Relaxed point defects in MgAgGaTe3 (I-42d)

Each is one defect in a periodic cell, named by the atoms that it adds and removes. Nearby atoms may have rearranged, and its site needn't be the most stable one. Unless it was free, the lattice is the bulk crystal's, which may come from another functional.

One Ag vacancy (Ag35Ga36Mg36Te108, charge -1), relaxed in r2SCAN:
215
Lattice="19.2083 0 0 0 19.2083 0 9.6041 9.6041 18.5431" pbc="T T T"
Mg 6.387 0.007 0.012
Mg 3.199 3.197 0.017
Mg 16.021 3.182 0.022
Mg 6.398 6.405 0.002
Mg 12.809 6.401 0.001
Mg 19.213 6.386 0.016
Mg 3.196 9.607 0.001
Mg 9.605 9.603 0
Mg 16.011 9.599 0.002
Mg 6.395 12.808 0.001
Mg 12.806 12.805 0.001
Mg 19.197 12.822 0.015
Mg 3.188 16.024 0.022
Mg 16.01 16.008 0.017
Mg 12.816 19.202 0.012
Mg 19.206 19.208 0.04
Te 4.708 1.491 1.632
Te 11.122 1.492 1.616
Te 1.667 4.882 1.647
Te 8.088 4.911 1.612
Te 14.494 4.913 1.613
Te 4.709 7.892 1.616
Te 11.124 7.896 1.618
Te 17.526 7.891 1.62
Te 1.684 11.321 1.615
Te 8.084 11.313 1.615
Te 14.498 11.318 1.613
Te 4.717 14.3 1.615
Te 11.121 14.299 1.617
Te 17.541 14.327 1.65
Te 1.683 17.718 1.648
Te 8.087 17.717 1.612
Te 14.502 17.719 1.628
Te 17.527 1.491 1.651
Ag 6.4 3.204 3.048
Ag 6.394 9.608 3.05
Ag 12.813 16.013 3.049
Ag 19.284 3.114 3.148
Ag 12.815 3.201 3.054
Ag 12.817 9.607 3.05
Ag 19.212 9.61 3.052
Ag 6.4 16.015 3.054
Ag 19.132 16.101 3.148
Ga 3.196 6.387 3.188
Ga 9.605 6.398 3.188
Ga 16.024 6.382 3.2
Ga 3.184 12.827 3.198
Ga 9.602 12.804 3.188
Ga 16.008 12.819 3.19
Ga 3.172 19.241 3.24
Ga 9.604 19.205 3.188
Ga 16.035 19.173 3.241
Te 4.735 4.794 4.637
Te 11.143 4.798 4.637
Te 17.547 4.772 4.639
Te 8.058 8.002 4.634
Te 14.469 7.997 4.634
Te 20.865 7.998 4.638
Te 4.732 11.205 4.634
Te 11.145 11.2 4.637
Te 17.545 11.206 4.639
Te 8.06 14.403 4.635
Te 14.47 14.412 4.638
Te 20.864 14.433 4.634
Te 4.739 17.599 4.638
Te 11.144 17.604 4.639
Te 8.058 20.805 4.637
Te 14.465 20.815 4.637
Te 17.596 17.727 4.786
Te 20.817 20.689 4.783
Ga 3.168 3.165 6.048
Ga 16.036 16.041 6.049
Ga 9.599 3.195 6.088
Ga 3.192 9.603 6.086
Ga 9.599 9.6 6.087
Ga 16.005 9.6 6.087
Ga 9.599 16.006 6.089
Ga 22.378 16.046 6.131
Ga 16.03 22.366 6.135
Ag 6.395 6.397 6.222
Ag 12.809 6.395 6.228
Ag 19.205 6.38 6.224
Ag 6.392 12.807 6.227
Ag 12.809 12.808 6.221
Ag 19.209 12.827 6.219
Ag 6.387 19.208 6.228
Ag 12.816 19.206 6.226
Te 20.793 17.59 7.507
Te 17.619 20.826 7.511
Te 8.084 4.694 7.656
Te 14.489 4.691 7.659
Te 20.892 4.677 7.655
Te 4.714 8.11 7.653
Te 11.123 8.109 7.652
Te 17.526 8.106 7.65
Te 8.082 11.097 7.655
Te 14.49 11.099 7.657
Te 20.888 11.106 7.652
Te 4.716 14.518 7.654
Te 11.123 14.514 7.654
Te 17.524 14.531 7.653
Te 8.083 17.501 7.657
Te 14.494 17.495 7.655
Te 4.71 20.923 7.655
Te 11.123 20.915 7.655
Mg 19.262 16.058 9.202
Mg 22.352 19.161 9.189
Mg 16.061 19.255 9.192
Mg 19.152 22.361 9.201
Mg 9.605 6.399 9.27
Mg 16.007 6.394 9.269
Mg 22.399 6.386 9.257
Mg 6.395 9.604 9.269
Mg 12.807 9.606 9.269
Mg 19.207 9.606 9.264
Mg 9.604 12.808 9.269
Mg 16.019 12.822 9.256
Mg 22.412 12.815 9.269
Mg 6.392 16.008 9.271
Mg 12.815 16.015 9.263
Mg 9.604 19.208 9.269
Mg 6.39 22.404 9.263
Mg 12.811 22.411 9.272
Te 7.896 7.924 10.884
Te 14.303 7.924 10.887
Te 20.704 7.922 10.881
Te 11.314 11.289 10.888
Te 17.715 11.29 10.882
Te 24.117 11.289 10.89
Te 7.898 14.329 10.887
Te 14.303 14.327 10.886
Te 20.697 14.341 10.868
Te 11.314 17.689 10.886
Te 17.719 17.691 10.854
Te 24.098 17.703 10.863
Te 7.896 20.732 10.885
Te 14.318 20.719 10.864
Te 20.696 20.728 10.853
Te 11.313 24.092 10.891
Te 17.723 24.079 10.869
Te 24.117 24.094 10.889
Ag 9.603 9.607 12.321
Ag 16.01 9.61 12.322
Ag 22.406 9.604 12.322
Ag 9.604 16.013 12.325
Ag 16.018 16.023 12.302
Ag 22.408 16.015 12.309
Ag 9.602 22.409 12.326
Ag 16.007 22.411 12.31
Ag 22.393 22.399 12.299
Ga 19.214 12.818 12.437
Ga 12.82 19.212 12.438
Ga 19.208 19.21 12.417
Ga 25.598 19.211 12.435
Ga 19.21 25.602 12.437
Ga 12.812 12.81 12.451
Ga 25.616 12.809 12.453
Ga 12.809 25.614 12.453
Ga 25.613 25.612 12.452
Te 11.204 7.943 13.906
Te 17.609 7.935 13.898
Te 24.01 7.942 13.905
Te 8.004 11.267 13.911
Te 14.407 11.268 13.911
Te 20.807 11.273 13.904
Te 11.205 14.344 13.907
Te 17.608 14.351 13.895
Te 24.01 14.35 13.897
Te 7.994 17.674 13.903
Te 14.41 17.668 13.902
Te 20.803 17.673 13.895
Te 11.211 20.744 13.901
Te 17.611 20.747 13.892
Te 24.003 20.752 13.895
Te 8.004 24.074 13.913
Te 14.406 24.068 13.904
Te 20.809 24.066 13.901
Ga 16.014 19.212 15.348
Ga 22.405 19.207 15.346
Ga 9.612 12.801 15.368
Ga 16.013 12.813 15.356
Ga 22.417 12.807 15.355
Ga 9.605 19.209 15.355
Ga 9.603 25.618 15.368
Ga 16.005 25.612 15.356
Ga 22.41 25.606 15.354
Ag 12.803 9.604 15.499
Ag 19.206 9.6 15.489
Ag 25.61 9.599 15.499
Ag 12.807 16.008 15.495
Ag 19.21 16.008 15.489
Ag 25.612 16.001 15.496
Ag 12.8 22.41 15.496
Ag 19.203 22.404 15.49
Ag 25.604 22.403 15.492
Te 11.094 11.279 16.939
Te 17.496 11.285 16.925
Te 23.904 11.289 16.929
Te 14.511 14.321 16.93
Te 20.917 14.323 16.923
Te 27.318 14.318 16.93
Te 11.091 17.684 16.93
Te 17.499 17.691 16.925
Te 23.9 17.694 16.922
Te 14.514 20.723 16.922
Te 20.917 20.725 16.924
Te 27.321 20.731 16.928
Te 11.097 24.098 16.932
Te 17.499 24.093 16.925
Te 23.905 24.096 16.929
Te 14.512 27.127 16.928
Te 20.921 27.131 16.923
Te 27.321 27.135 16.937
Mg 19.209 12.802 18.541
Mg 19.209 25.612 18.541

Mg in place of one Ga atom (Ag36Ga35Mg37Te108, charge -1), relaxed in r2SCAN:
216
Lattice="19.2083 0 0 0 19.2083 0 9.6041 9.6041 18.5431" pbc="T T T"
Mg 19.205 0.001 0.004
Mg 3.208 3.204 -0.001
Mg 9.606 3.192 0.002
Mg 16.009 3.195 0.003
Mg 3.173 9.602 0.024
Mg 16.035 9.603 0.023
Mg 6.393 12.811 0.002
Mg 3.201 16.009 0.002
Mg 9.605 16.015 0.002
Mg 16.003 16.001 -0.001
Te 4.717 1.493 1.62
Te 11.127 1.488 1.618
Te 17.526 1.49 1.626
Te 1.688 4.911 1.616
Te 8.086 4.915 1.605
Te 14.493 4.905 1.619
Te 4.721 7.9 1.615
Te 11.122 7.9 1.607
Te 17.541 7.881 1.634
Te 1.669 11.329 1.629
Te 8.089 11.31 1.605
Te 14.49 11.311 1.613
Te 4.715 14.305 1.626
Te 11.122 14.294 1.609
Te 17.521 14.298 1.622
Te 1.684 17.719 1.62
Te 8.082 17.722 1.613
Te 14.491 17.716 1.617
Ag 6.408 3.208 3.042
Ag 6.405 9.615 3.047
Ag 12.809 9.601 3.046
Ag 12.803 16.006 3.041
Ag 12.81 3.2 3.053
Ag 19.217 3.203 3.055
Ag 19.212 9.609 3.053
Ag 6.405 16.014 3.053
Ag 19.208 16.012 3.053
Ga 3.207 6.409 3.18
Ga 9.607 6.404 3.172
Ga 16.011 6.39 3.192
Ga 3.194 12.815 3.194
Ga 9.6 12.8 3.174
Ga 15.999 12.797 3.184
Ga 3.198 19.21 3.195
Ga 9.604 19.206 3.179
Ga 16.009 19.2 3.195
Te 4.747 4.808 4.623
Te 11.142 4.801 4.63
Te 17.548 4.793 4.641
Te 8.064 8.004 4.627
Te 14.465 7.997 4.634
Te 20.875 8.012 4.629
Te 4.737 11.205 4.635
Te 11.14 11.2 4.63
Te 17.536 11.191 4.632
Te 8.061 14.401 4.629
Te 14.459 14.401 4.626
Te 20.864 14.411 4.642
Te 4.736 17.601 4.636
Te 11.135 17.598 4.626
Te 17.546 17.6 4.645
Te 8.069 20.813 4.624
Te 14.47 20.81 4.635
Te 20.869 20.81 4.645
Ga 3.208 3.213 6.083
Ga 9.6 3.202 6.084
Ga 16.013 3.19 6.101
Ga 3.2 9.604 6.091
Ga 9.599 9.601 6.082
Ga 15.999 9.596 6.091
Ga 3.188 16.014 6.103
Ga 9.597 15.999 6.084
Ga 15.997 15.994 6.088
Ag 6.403 6.405 6.219
Ag 12.804 6.397 6.224
Ag 19.199 6.42 6.209
Ag 6.397 12.807 6.223
Ag 12.803 12.802 6.22
Ag 19.213 12.785 6.21
Ag 6.418 19.199 6.203
Ag 12.788 19.214 6.202
Ag 19.206 19.206 6.241
Te 20.899 4.731 7.621
Te 11.122 8.112 7.647
Te 8.084 11.098 7.649
Te 11.117 14.506 7.648
Te 17.518 14.479 7.622
Te 14.449 17.488 7.616
Te 4.76 20.933 7.612
Te 11.119 20.919 7.648
Te 8.089 4.704 7.651
Te 14.488 4.696 7.655
Te 4.724 8.113 7.652
Te 17.522 8.112 7.66
Te 14.483 11.095 7.655
Te 20.894 11.097 7.661
Te 4.719 14.513 7.653
Te 8.087 17.496 7.651
Te 20.892 17.5 7.669
Te 17.524 20.919 7.665
Mg 22.426 19.258 9.249
Mg 9.609 6.406 9.269
Mg 16.017 6.389 9.284
Mg 22.414 6.402 9.272
Mg 6.401 9.61 9.271
Mg 12.805 9.6 9.271
Mg 19.207 9.605 9.28
Mg 9.602 12.802 9.27
Mg 16.004 12.806 9.273
Mg 22.403 12.819 9.283
Mg 6.401 16.008 9.275
Mg 12.797 16.004 9.269
Mg 19.153 16.012 9.261
Mg 9.606 19.207 9.27
Mg 15.994 19.162 9.251
Mg 6.408 22.415 9.27
Mg 12.804 22.411 9.273
Mg 19.264 22.407 9.258
Te 17.647 17.65 10.816
Te 20.77 20.769 10.813
Te 7.905 7.931 10.881
Te 14.302 7.924 10.886
Te 20.699 7.914 10.89
Te 11.31 11.282 10.884
Te 17.72 11.295 10.891
Te 24.119 11.289 10.888
Te 7.898 14.319 10.889
Te 14.285 14.317 10.885
Te 20.699 14.346 10.881
Te 11.31 17.689 10.885
Te 24.126 17.701 10.87
Te 7.903 20.73 10.884
Te 14.294 20.721 10.868
Te 11.314 24.102 10.889
Te 17.722 24.069 10.88
Te 24.136 24.105 10.887
Ag 9.605 9.608 12.318
Ag 16.012 9.608 12.322
Ag 22.405 9.606 12.319
Ag 9.605 16.007 12.321
Ag 15.984 16.017 12.304
Ag 22.448 16 12.324
Ag 9.604 22.417 12.32
Ag 15.967 22.423 12.323
Ag 22.431 22.406 12.301
Ga 25.621 25.619 12.449
Ga 12.807 12.803 12.451
Ga 19.216 12.828 12.453
Ga 25.62 12.797 12.463
Ga 12.816 19.209 12.451
Mg 19.209 19.211 12.469
Ga 25.608 19.214 12.452
Ga 12.805 25.623 12.461
Ga 19.209 25.584 12.452
Te 17.611 7.935 13.899
Te 24.009 7.941 13.899
Te 11.198 7.953 13.907
Te 8.013 11.255 13.912
Te 14.412 11.27 13.909
Te 20.81 11.272 13.906
Te 11.207 14.343 13.906
Te 24.03 14.333 13.91
Te 17.608 14.368 13.903
Te 8.005 17.668 13.904
Te 14.404 17.687 13.919
Te 24.013 20.735 13.913
Te 11.205 20.751 13.899
Te 20.811 24.047 13.908
Te 8.003 24.075 13.91
Te 14.389 24.087 13.914
Te 20.901 17.603 13.97
Te 17.514 20.82 13.969
Ga 16.021 12.823 15.348
Ga 9.608 19.21 15.349
Ga 22.404 25.599 15.342
Ga 9.615 12.799 15.357
Ga 22.418 12.804 15.362
Ga 22.44 19.144 15.37
Ga 15.976 19.283 15.372
Ga 9.6 25.62 15.357
Ga 16.007 25.616 15.361
Ag 12.809 9.606 15.493
Ag 19.207 9.6 15.486
Ag 25.605 9.597 15.492
Ag 12.809 16.015 15.49
Ag 19.221 16.015 15.517
Ag 25.62 16.002 15.502
Ag 12.795 22.413 15.5
Ag 19.193 22.402 15.52
Ag 25.605 22.399 15.491
Te 11.103 11.284 16.933
Te 17.501 11.289 16.92
Te 23.907 11.28 16.931
Te 14.515 14.326 16.924
Te 20.923 14.303 16.945
Te 27.325 14.31 16.927
Te 11.089 17.689 16.928
Te 17.478 17.712 16.911
Te 20.936 20.707 16.914
Te 27.326 20.726 16.926
Te 11.089 24.105 16.929
Te 17.492 24.114 16.948
Te 23.9 24.093 16.925
Te 14.508 27.134 16.929
Te 20.918 27.126 16.919
Te 27.314 27.131 16.931
Te 23.954 17.685 16.976
Te 14.459 20.735 16.98
Mg 16.004 9.612 18.538
Mg 9.604 16.001 18.541
Mg 16.014 16.024 18.526
Mg 22.416 16.005 18.541
Mg 19.208 19.207 18.511
Mg 22.401 22.395 18.528
Mg 28.806 22.416 18.541
Mg 22.408 28.806 18.54
